Relaxed point defects in YMg3N3 (P63/mmc)

Each is one defect in a periodic cell, named by the atoms that it adds and removes. Nearby atoms may have rearranged, and its site needn't be the most stable one. Unless it was free, the lattice is the bulk crystal's, which may come from another functional.

Mg in place of one N atom (Mg55N53Y18, charge +4, atomic moments summing to 0.4 μB), loosely relaxed in r2SCAN:
126
Lattice="10.3904 0 0 5.1952 8.9983 0 0 0 17.6898" pbc="T T T"
Y 5.215 3.026 0.001
Y 3.497 6 0.001
Y 6.957 6.013 0.047
N 1.762 1.026 1.353
N 3.475 4.003 1.385
N 10.43 4.009 1.354
N 5.206 1.027 1.537
N 6.96 4.004 1.472
N 5.218 7.021 1.471
N 8.698 7.02 1.502
N 12.153 6.992 1.538
N 8.762 1.058 1.683
Mg 10.557 2.093 2.112
Mg 6.939 2.034 2.308
Mg 3.359 2.061 2.308
Mg 12.125 4.874 2.307
Mg 5.2 5 2.343
Mg 10.427 8.018 2.318
Mg 13.892 7.989 2.308
Mg 8.734 4.973 2.361
Mg 6.943 8.074 2.361
Mg 8.813 1.087 3.98
Mg 5.072 1.101 4.107
Mg 12.15 6.839 4.105
Mg 6.933 3.997 4.314
Mg 5.198 7.002 4.313
Mg 8.701 7.022 4.285
N 6.977 1.916 4.45
N 3.402 2.053 4.385
Mg 3.501 4.019 4.42
N 12.14 4.916 4.385
N 5.214 5.008 4.417
N 8.658 4.999 4.427
N 6.928 7.994 4.427
N 10.519 8.07 4.446
N 13.808 8.081 4.449
Mg 1.855 0.929 4.73
Mg 10.393 4.138 4.727
Mg 6.977 0.026 5.323
Mg 3.574 2.046 6.472
Mg 6.95 2.226 6.537
Mg 5.239 5.022 6.493
Mg 8.582 5.049 6.509
Mg 12.218 5.069 6.471
Mg 6.934 7.903 6.509
Mg 10.241 7.909 6.512
Mg 14.062 7.902 6.537
Mg 10.328 1.962 6.691
N 1.739 1.002 7.226
N 10.397 4.002 7.227
N 5.262 0.995 7.349
N 8.622 0.977 7.343
N 12.153 7.056 7.346
N 3.506 4.022 7.419
N 6.939 4.052 7.472
N 5.247 6.98 7.471
N 8.646 6.989 7.452
Y 6.942 0.006 8.778
Y 1.782 3.027 8.817
Y 3.49 0.01 8.854
Y 5.21 3.026 8.888
Y 8.652 3.031 8.929
Y 3.495 5.997 8.889
Y 6.942 6.008 8.903
Y 10.415 6.014 8.855
Y 5.221 8.974 8.929
N 3.475 2.01 10.193
N 6.958 2.02 10.234
N 10.422 2.017 10.186
N 8.702 5.005 10.246
N 12.138 5.002 10.193
N 6.955 8.033 10.247
N 10.405 8.007 10.2
N 13.888 8.014 10.235
N 5.211 5.008 10.276
Mg 1.766 1.039 11.212
Mg 5.231 1.002 11.206
Mg 8.666 1.003 11.217
Mg 3.47 4.002 11.218
Mg 6.943 4.004 11.231
Mg 10.442 4.008 11.211
Mg 5.208 7.009 11.232
Mg 8.704 7.024 11.217
Mg 12.143 7.028 11.206
Mg 5.225 5.016 13.228
Mg 8.689 5.016 13.236
Mg 6.957 8.016 13.238
N 1.764 1.018 13.259
N 5.231 1.016 13.264
N 8.688 1.017 13.27
Mg 3.497 2.015 13.297
Mg 6.959 2.018 13.266
Mg 10.419 2.015 13.292
N 3.495 4.017 13.261
N 6.958 4.018 13.279
N 10.423 4.018 13.259
Mg 12.153 5.019 13.296
N 5.227 7.016 13.279
N 8.693 7.018 13.274
N 12.154 7.021 13.264
Mg 10.422 8.016 13.286
Mg 13.886 8.016 13.266
Mg 1.766 0.985 15.305
Mg 5.23 1.023 15.323
Mg 8.683 1.013 15.325
Mg 3.534 4.039 15.304
Mg 6.945 4.04 15.327
Mg 10.396 4.035 15.304
Mg 5.24 6.992 15.327
Mg 8.672 7.005 15.33
Mg 12.16 7.016 15.323
N 3.511 2.011 16.269
N 6.962 2 16.339
N 10.409 2.01 16.278
N 5.232 5.02 16.327
N 8.686 5.02 16.329
N 12.156 5.034 16.27
N 6.959 8.01 16.329
N 10.442 8.027 16.336
N 13.872 8.027 16.339
Y 1.787 3.029 17.538
Y 8.68 3.041 17.645
Y 5.244 8.994 17.645
Y 3.486 0.02 17.685
Y 6.936 0.004 17.655
Y 10.42 6.005 17.685

Mg in place of one Y atom (Mg55N54Y17, charge -1), loosely relaxed in r2SCAN:
126
Lattice="10.3904 0 0 5.1952 8.9983 0 0 0 17.6898" pbc="T T T"
Mg 0.01 0.003 0.005
Y 6.971 0.003 -0.001
Y 5.2 2.996 0.017
Y 8.675 2.961 -0.001
Y 12.101 2.967 0
Y 3.489 6.036 -0.001
Y 6.911 6.043 0.001
Y 8.616 8.997 0.002
N 1.73 1.003 1.417
N 5.192 0.998 1.414
N 8.651 1.005 1.422
N 3.465 3.995 1.414
N 6.922 4 1.417
N 10.386 3.992 1.408
N 5.196 6.994 1.42
N 8.656 7.001 1.413
N 12.127 6.999 1.405
Mg 10.388 1.939 2.316
Mg 3.455 1.993 2.343
Mg 6.927 1.998 2.342
Mg 5.193 5.004 2.344
Mg 8.647 4.993 2.332
Mg 12.131 4.99 2.328
Mg 6.878 8.03 2.313
Mg 10.392 8.008 2.332
Mg 13.904 8.029 2.312
Mg 1.73 0.999 4.384
Mg 5.192 0.998 4.396
Mg 8.653 1 4.381
N 3.46 1.998 4.413
N 6.92 1.999 4.412
N 10.386 1.991 4.402
Mg 3.46 3.998 4.397
Mg 6.924 3.999 4.395
Mg 10.388 3.989 4.353
N 5.191 4.995 4.413
N 8.657 4.997 4.402
N 12.117 4.998 4.399
Mg 5.193 6.995 4.382
Mg 8.65 7.002 4.355
Mg 12.128 7.002 4.353
N 6.919 7.999 4.399
N 10.387 7.994 4.402
N 13.856 7.999 4.399
Mg 3.462 1.999 6.471
Mg 6.927 1.999 6.47
Mg 10.387 2.001 6.463
Mg 5.194 5 6.47
Mg 8.663 5.002 6.464
Mg 12.114 5.002 6.461
Mg 6.926 7.995 6.461
Mg 10.388 7.991 6.463
Mg 13.852 7.997 6.46
N 1.73 0.998 7.428
N 5.194 0.998 7.43
N 8.656 0.998 7.431
N 3.461 4 7.429
N 6.925 3.999 7.431
N 10.389 4 7.433
N 5.193 6.997 7.43
N 8.657 6.997 7.435
N 12.12 6.997 7.43
Y 0.001 0 8.844
Y 3.462 0.003 8.844
Y 1.732 2.999 8.843
Y 5.194 3.002 8.845
Y 8.66 2.999 8.844
Y 6.923 6.001 8.845
Y 10.393 6 8.842
Y 13.855 6.003 8.843
Y 12.125 8.997 8.844
N 3.468 2.003 10.255
N 6.927 2.002 10.253
N 10.394 2.003 10.255
N 5.197 5.001 10.257
N 8.66 5.003 10.256
N 12.126 5.001 10.259
N 6.931 8.002 10.258
N 10.392 8.003 10.256
N 13.856 8.002 10.257
Mg 1.735 1.004 11.225
Mg 5.198 1.01 11.226
Mg 8.66 1.003 11.226
Mg 3.472 3.997 11.226
Mg 6.923 3.997 11.223
Mg 10.391 4 11.215
Mg 5.196 7.002 11.226
Mg 8.66 7.002 11.218
Mg 12.125 7.003 11.215
N 1.732 1.003 13.287
N 5.2 1.008 13.287
N 8.669 1.002 13.288
Mg 3.46 2 13.333
Mg 6.939 2 13.333
Mg 10.394 2.007 13.307
N 3.47 4.004 13.288
N 6.93 4.004 13.285
N 10.395 4.007 13.272
Mg 5.199 5.012 13.335
Mg 8.661 5.003 13.291
Mg 12.126 5.003 13.29
N 5.199 7.01 13.288
N 8.664 7.004 13.274
N 12.124 7.003 13.272
Mg 6.932 8.002 13.304
Mg 10.393 8.004 13.289
Mg 13.854 8.001 13.31
Mg 10.393 3.999 15.341
Mg 8.654 7.005 15.344
Mg 12.126 7.005 15.341
Mg 1.682 0.976 15.373
Mg 5.196 0.989 15.356
Mg 8.714 0.97 15.375
Mg 3.457 4.01 15.358
Mg 6.943 4.007 15.354
Mg 5.197 7.061 15.375
N 3.462 2.001 16.281
N 6.933 1.998 16.275
N 10.392 2.011 16.267
N 5.203 5.005 16.282
N 8.665 5.004 16.271
N 12.122 5.005 16.275
N 6.931 8.002 16.269
N 10.391 7.999 16.276
N 13.848 7.994 16.263
Y 10.388 5.999 17.678
